Relaxed structures: R-3m Ca2PI(10-14) on P4mm BaTiO3(100)

2 cells of Ca2PI(10-14) on 5 of BaTiO3(100), with [1-210] along [02-1]; the film is strained by +4.1% and +1.1% in the plane and −1.0% along its normal. The learned potential PET-MAD placed the film on the substrate, for up to three pairs of terminations. DFT then relaxed up to 6 Å on each side of the interface, with the rest of the substrate held and the rest of the film rigid, and the same atoms of each slab alone.

The interface (25 Ba, 24 Ca, 12 I, 75 O, 12 P and 25 Ti atoms), relaxed in r2SCAN+rVV10:
173
Lattice="-7.9523 4.0379 0 -3.9762 -8.0758 0 0 0 50.4" pbc="T T F"
Ba -3.967 -8.055 7.231
O -5.971 -6.108 7.186
Ba -7.943 -4.018 7.231
Ba -3.967 -4.018 7.231
O -9.947 -2.07 7.186
O -5.971 -2.07 7.186
O -1.995 -2.07 7.186
Ba -7.943 0.02 7.231
Ba -3.966 0.02 7.231
O -5.971 1.968 7.186
O -3.985 -6.096 9.097
Ti -5.949 -6.001 9.079
O -9.943 -4.107 9.089
O -5.966 -4.107 9.089
O -7.961 -2.058 9.097
O -3.985 -2.058 9.097
Ti -9.925 -1.964 9.079
Ti -5.949 -1.964 9.079
Ti -1.972 -1.964 9.079
O -9.943 -0.069 9.089
O -5.966 -0.069 9.089
O -1.99 -0.069 9.089
O -7.961 1.98 9.097
O -3.985 1.98 9.097
Ti -5.949 2.074 9.079
Ba -3.973 -8.062 11.136
O -5.966 -6.103 11.126
Ba -7.949 -4.024 11.136
Ba -3.973 -4.024 11.136
O -9.943 -2.065 11.126
O -5.966 -2.065 11.126
O -1.99 -2.065 11.126
Ba -7.949 0.014 11.136
Ba -3.973 0.014 11.136
O -5.966 1.973 11.126
O -3.976 -6.101 13.097
Ti -5.964 -5.989 13.097
O -9.94 -4.123 13.097
O -5.964 -4.123 13.097
O -7.952 -2.064 13.097
O -3.976 -2.063 13.097
Ti -9.94 -1.951 13.097
Ti -5.964 -1.951 13.097
Ti -1.988 -1.951 13.097
O -9.94 -0.085 13.097
O -5.964 -0.085 13.097
O -1.988 -0.085 13.097
O -7.952 1.974 13.097
O -3.976 1.974 13.097
Ti -5.964 2.087 13.097
Ba -3.976 -8.063 15.085
O -5.964 -6.101 15.085
Ba -7.952 -4.025 15.085
Ba -3.976 -4.025 15.085
O -9.94 -2.064 15.085
O -5.964 -2.063 15.085
O -1.988 -2.063 15.085
Ba -7.952 0.013 15.085
Ba -3.976 0.013 15.085
O -5.964 1.974 15.085
O -3.976 -6.101 17.073
Ti -5.964 -5.989 17.073
O -9.94 -4.123 17.073
O -5.964 -4.123 17.073
O -7.952 -2.064 17.073
O -3.976 -2.063 17.073
Ti -9.94 -1.951 17.073
Ti -5.964 -1.951 17.073
Ti -1.988 -1.951 17.073
O -9.94 -0.085 17.073
O -5.964 -0.085 17.073
O -1.988 -0.085 17.073
O -7.952 1.974 17.073
O -3.976 1.974 17.073
Ti -5.964 2.087 17.073
Ba -3.976 -8.063 19.061
O -5.964 -6.101 19.061
Ba -7.952 -4.025 19.061
Ba -3.976 -4.025 19.061
O -9.94 -2.064 19.061
O -5.964 -2.063 19.061
O -1.988 -2.063 19.061
Ba -7.952 0.013 19.061
Ba -3.976 0.013 19.061
O -5.964 1.974 19.061
Ti -5.954 -6.04 20.9
Ti -9.814 -1.97 21.041
Ti -1.933 -1.946 21.031
O -9.952 -0.076 21.05
O -8.016 2.004 21.029
O -4.082 -6.162 21.095
O -6.001 -4.208 21.102
O -9.93 -4.068 21.059
O -7.987 -2.062 21.06
O -4.011 -2.097 21.072
Ti -5.894 -1.931 21.073
O -5.964 -0.12 21.075
O -2.043 -0.066 21.085
O -3.952 1.942 21.118
Ti -5.913 2.129 21.11
Ba -3.978 -4.142 22.932
O -6.027 1.99 22.891
O -6.027 -2.151 23.033
O -10.006 -1.976 23.027
O -1.937 -1.962 23.064
Ba -0.036 0.016 23.124
Ba -7.773 0.099 23.226
Ba -7.945 -4.263 23.292
Ba -3.984 0.159 23.359
O -5.896 -6.145 23.819
O -4.03 -2.401 24.765
O -10.076 -3.819 24.868
Ti -5.9 -2.177 24.924
Ti -2.142 -2.193 24.888
O -7.971 -2.121 24.918
Ti -9.764 -1.906 24.863
O -9.806 -0.025 24.969
O -5.811 -0.508 25.404
O -4.598 1.95 25.394
O -8.034 2.144 25.38
Ti -5.525 -5.727 25.619
O -3.708 -5.815 25.665
O -6.139 -3.984 25.719
O -2.42 -0.608 25.737
Ti -6.218 2.679 25.748
Ca -4.31 0.327 26.943
Ca -0.978 -1.078 27.537
P -5.953 -6.458 27.91
P -10.104 -4.744 27.987
Ca -7.26 -3.911 27.96
I -8.13 -0.716 28.007
Ca -3.174 -5.904 28.117
I -3.913 -2.667 28.108
Ca -5.994 -6.421 30.755
Ca -9.933 -4.468 30.796
P -7.138 -3.798 30.909
I -1.128 -1.707 30.932
I -5.108 0.261 30.937
P -3.167 -5.845 30.961
Ca -8.275 -1.125 31.139
Ca -4.316 -3.14 31.181
Ca -3.047 -5.596 33.758
Ca -7.023 -3.577 33.758
P -4.208 -2.931 33.984
P -8.184 -0.912 33.984
I -2.22 1.106 33.983
I -6.196 3.125 33.983
Ca -1.393 -2.282 34.21
Ca -5.37 -0.263 34.21
Ca -4.109 -2.706 36.811
Ca -8.085 -0.687 36.811
I -3.282 -6.099 37.036
I -7.258 -4.08 37.036
P -1.294 -2.06 37.037
P -5.27 -0.041 37.037
Ca -2.455 0.608 37.263
Ca -6.432 2.627 37.263
Ca -1.2 -1.853 39.889
Ca -5.176 0.166 39.889
I -4.335 -3.211 40.032
I -8.311 -1.192 40.032
P -2.358 0.809 40.074
P -6.335 2.828 40.074
Ca -3.519 -6.621 40.282
Ca -7.495 -4.602 40.282
Ca -2.244 1.055 42.882
Ca -6.22 3.074 42.882
P -3.394 -6.364 43.096
P -7.37 -4.345 43.096
Ca -4.605 -3.814 43.154
I -1.436 -2.389 43.206
Ca -8.581 -1.795 43.154
I -5.412 -0.37 43.206

The strained slab of R-3m Ca2PI(10-14) alone (24 Ca, 12 I and 12 P atoms), relaxed in r2SCAN+rVV10:
48
Lattice="-7.9523 4.0379 0 -3.9762 -8.0758 0 0 0 28.8" pbc="T T F"
I -4.076 -2.596 6.705
I -8.054 -0.577 6.704
P -6.089 -6.698 6.814
P -10.064 -4.681 6.814
Ca -0.902 -1.175 6.757
Ca -4.878 0.843 6.757
Ca -3.262 -6.045 7.028
Ca -7.24 -4.025 7.028
Ca -5.963 -6.442 9.628
Ca -9.941 -4.424 9.628
P -3.148 -5.795 9.837
P -7.125 -3.777 9.837
I -1.175 -1.775 9.88
I -5.151 0.244 9.879
Ca -4.308 -3.134 10.021
Ca -8.283 -1.116 10.021
Ca -3.053 -5.593 12.648
Ca -7.029 -3.574 12.648
P -4.213 -2.928 12.874
P -8.19 -0.91 12.874
I -2.225 1.108 12.873
I -6.201 3.127 12.873
Ca -1.399 -2.28 13.1
Ca -5.375 -0.261 13.1
Ca -4.115 -2.703 15.7
Ca -8.091 -0.684 15.7
I -3.287 -6.096 15.926
I -7.263 -4.077 15.926
P -1.299 -2.057 15.927
P -5.276 -0.038 15.927
Ca -2.461 0.61 16.152
Ca -6.437 2.63 16.152
Ca -1.206 -1.85 18.779
Ca -5.182 0.168 18.779
I -4.34 -3.209 18.922
I -8.316 -1.19 18.922
P -2.364 0.811 18.964
P -6.34 2.83 18.964
Ca -3.524 -6.618 19.172
Ca -7.5 -4.599 19.172
Ca -2.249 1.057 21.772
Ca -6.225 3.076 21.772
P -3.4 -6.362 21.986
P -7.376 -4.343 21.986
Ca -4.61 -3.812 22.044
Ca -8.586 -1.793 22.044
I -1.441 -2.386 22.096
I -5.417 -0.367 22.096

The interface (25 Ba, 24 Ca, 12 I, 75 O, 12 P and 25 Ti atoms), relaxed in r2SCAN+rVV10:
173
Lattice="-7.9523 4.0379 0 -3.9762 -8.0758 0 0 0 50.4" pbc="T T F"
O -3.88 -6.147 6.964
O -9.894 -4.188 6.986
O -5.917 -4.189 6.986
O -7.856 -2.109 6.964
O -3.88 -2.109 6.964
O -9.893 -0.151 6.986
O -5.917 -0.151 6.986
O -1.941 -0.151 6.986
O -7.856 1.929 6.964
O -3.88 1.929 6.964
Ti -6.04 -5.98 7.096
Ti -10.016 -1.942 7.096
Ti -6.04 -1.942 7.096
Ti -2.064 -1.942 7.096
Ti -6.04 2.096 7.096
Ba -7.971 -4.029 8.897
Ba -3.995 -4.029 8.897
Ba -7.971 0.009 8.897
Ba -3.995 0.009 8.897
Ba -0.019 0.009 8.897
O -5.942 -6.109 8.976
O -9.918 -2.072 8.976
O -5.942 -2.072 8.976
O -1.966 -2.072 8.976
O -5.942 1.966 8.976
O -3.928 -6.114 10.964
Ti -6.033 -5.975 10.981
O -9.921 -4.141 10.966
O -5.945 -4.141 10.966
O -7.904 -2.076 10.964
O -3.928 -2.076 10.964
Ti -10.009 -1.937 10.981
Ti -6.033 -1.937 10.981
Ti -2.057 -1.937 10.981
O -9.921 -0.103 10.966
O -5.945 -0.103 10.966
O -1.969 -0.103 10.966
O -7.904 1.962 10.964
O -3.928 1.962 10.964
Ti -6.033 2.101 10.981
Ba -3.976 -8.063 12.95
O -5.964 -6.101 12.95
Ba -7.952 -4.025 12.95
Ba -3.976 -4.025 12.95
O -9.94 -2.064 12.95
O -5.964 -2.063 12.95
O -1.988 -2.063 12.95
Ba -7.952 0.013 12.95
Ba -3.976 0.013 12.95
O -5.964 1.974 12.95
O -3.976 -6.101 14.938
Ti -5.964 -5.989 14.938
O -9.94 -4.123 14.938
O -5.964 -4.123 14.938
O -7.952 -2.064 14.938
O -3.976 -2.063 14.938
Ti -9.94 -1.951 14.938
Ti -5.964 -1.951 14.938
Ti -1.988 -1.951 14.938
O -9.94 -0.085 14.938
O -5.964 -0.085 14.938
O -1.988 -0.085 14.938
O -7.952 1.974 14.938
O -3.976 1.974 14.938
Ti -5.964 2.087 14.938
Ba -3.976 -8.063 16.926
O -5.964 -6.101 16.926
Ba -7.952 -4.025 16.926
Ba -3.976 -4.025 16.926
O -9.94 -2.064 16.926
O -5.964 -2.063 16.926
O -1.988 -2.063 16.926
Ba -7.952 0.013 16.926
Ba -3.976 0.013 16.926
O -5.964 1.974 16.926
O -3.976 -6.101 18.914
Ti -5.964 -5.989 18.914
O -9.94 -4.123 18.914
O -5.964 -4.123 18.914
O -7.952 -2.064 18.914
O -3.976 -2.063 18.914
Ti -9.94 -1.951 18.914
Ti -5.964 -1.951 18.914
Ti -1.988 -1.951 18.914
O -9.94 -0.085 18.914
O -5.964 -0.085 18.914
O -1.988 -0.085 18.914
O -7.952 1.974 18.914
O -3.976 1.974 18.914
Ti -5.964 2.087 18.914
Ba -3.983 -8.059 20.897
O -5.943 -6.095 20.869
Ba -7.986 -4.055 20.888
Ba -3.954 -4.066 20.894
O -9.913 -2.057 20.93
O -5.974 -2.068 20.93
O -2.008 -2.078 20.862
Ba -7.967 0.045 20.886
Ba -3.959 0.026 20.887
O -5.961 1.97 20.866
Ti -5.972 -2.031 22.772
O -3.98 1.986 22.842
O -5.955 -4.08 22.939
O -9.912 -0.079 22.895
O -1.99 -0.064 22.893
O -7.936 1.988 22.865
O -3.921 -6.098 22.976
Ti -6.05 -6.029 22.954
O -9.942 -4.065 22.962
O -7.89 -2.075 23.006
O -4.007 -2.073 22.954
Ti -1.986 -1.966 22.952
Ti -9.961 -1.941 22.967
O -5.95 -0.156 22.974
Ti -5.984 2.132 22.956
O -6.056 -6.161 24.768
Ba -4.026 -4.047 24.848
O -1.934 -2.093 24.765
Ba -7.854 0.043 24.773
O -5.949 1.967 24.772
Ba -4.053 -7.988 24.891
Ba -7.96 -4.039 24.901
Ba -4.049 -0.082 24.869
O -9.874 -1.917 24.996
O -5.863 -2.205 25.503
Ca -9.736 -1.48 27.294
Ca -5.81 -2.723 27.657
P -4.429 -5.653 28.004
P -8.467 -3.762 28.121
I -2.498 -1.431 28.06
I -6.513 0.502 28.12
Ca -7.152 -6.261 28.468
Ca -11.272 -4.325 28.583
Ca -4.458 -5.734 30.918
Ca -8.476 -3.755 30.982
I -5.357 -2.392 31.12
I -9.322 -0.369 31.166
P -3.331 1.653 31.229
P -7.331 3.67 31.271
Ca -2.211 -1.033 31.432
Ca -6.173 0.977 31.44
Ca -3.458 1.415 34.028
Ca -7.435 3.434 34.028
I -4.286 -5.286 34.254
I -8.262 -3.267 34.254
P -2.298 -1.25 34.255
P -6.274 0.769 34.255
Ca -5.112 -1.898 34.48
Ca -9.088 0.12 34.48
Ca -2.396 -1.475 37.081
Ca -6.372 0.544 37.081
I -7.2 -6.158 37.306
I -11.176 -4.139 37.306
P -5.212 -2.121 37.307
P -9.188 -0.102 37.307
Ca -4.05 -4.789 37.533
Ca -8.026 -2.77 37.533
Ca -5.306 -2.328 40.16
Ca -9.282 -0.309 40.16
P -4.147 -4.989 40.344
P -8.123 -2.97 40.344
I -2.171 -0.969 40.302
I -6.147 1.05 40.302
Ca -6.963 -5.636 40.552
Ca -10.939 -3.617 40.552
Ca -4.262 -5.236 43.152
Ca -8.238 -3.217 43.152
P -7.088 -5.892 43.366
P -11.064 -3.873 43.366
Ca -1.901 -0.366 43.424
Ca -5.877 1.652 43.424
I -5.07 -1.792 43.476
I -9.046 0.227 43.476
